Relaxed crystal structures

Pb3ZrO8 (R-3), relaxed in r2SCAN:
{"group": "R-3", "cell": {"a": 7.556, "c": 9.145}, "sites": [["Zr", "3a", 0, 0, 0], ["Pb", "9e", 0.5, 0, 0], ["O", "6c", 0, 0, 0.333], ["O", "18f", 0.2699, 0.0508, 0.8901]]}

PbZr3O8 (P1), relaxed in r2SCAN:
{"group": "P1", "cell": {"a": 5.383, "b": 5.113, "c": 5.157, "alpha": 90.52, "beta": 88.98, "gamma": 90.03}, "sites": [["Pb", "1a", 0.03, 0.266, 0.25], ["Zr", "1a", 0.9626, 0.741, 0.742], ["Zr", "1a", 0.5224, 0.7467, 0.2448], ["Zr", "1a", 0.4669, 0.2765, 0.7411], ["O", "1a", 0.3713, 0.0725, 0.091], ["O", "1a", 0.6371, 0.9487, 0.5905], ["O", "1a", 0.8558, 0.938, 0.093], ["O", "1a", 0.136, 0.0706, 0.6124], ["O", "1a", 0.2117, 0.5436, -0.0068], ["O", "1a", 0.7659, 0.4785, 0.4847], ["O", "1a", 0.7002, 0.4966, -0.0236], ["O", "1a", 0.2737, 0.5493, 0.5017]]}

Pb2TiO6 (P42/mnm), relaxed in r2SCAN:
{"group": "P4_2/mnm", "cell": {"a": 4.843, "c": 9.792}, "sites": [["Ti", "2a", 0, 0, 0], ["Pb", "4e", 0, 0, 0.3346], ["O", "4f", 0.289, 0.289, 0], ["O", "8j", 0.3141, 0.3141, 0.3459]]}

PbZrO4 (P-421m), relaxed in r2SCAN:
{"group": "P-42_1m", "cell": {"a": 5.169, "c": 5.568}, "sites": [["Pb", "2c", 0, 0.5, 0.4614], ["Zr", "2a", 0, 0, 0], ["O", "4e", 0.2181, 0.7181, 0.1645], ["O", "4e", 0.2301, 0.7301, 0.6932]]}
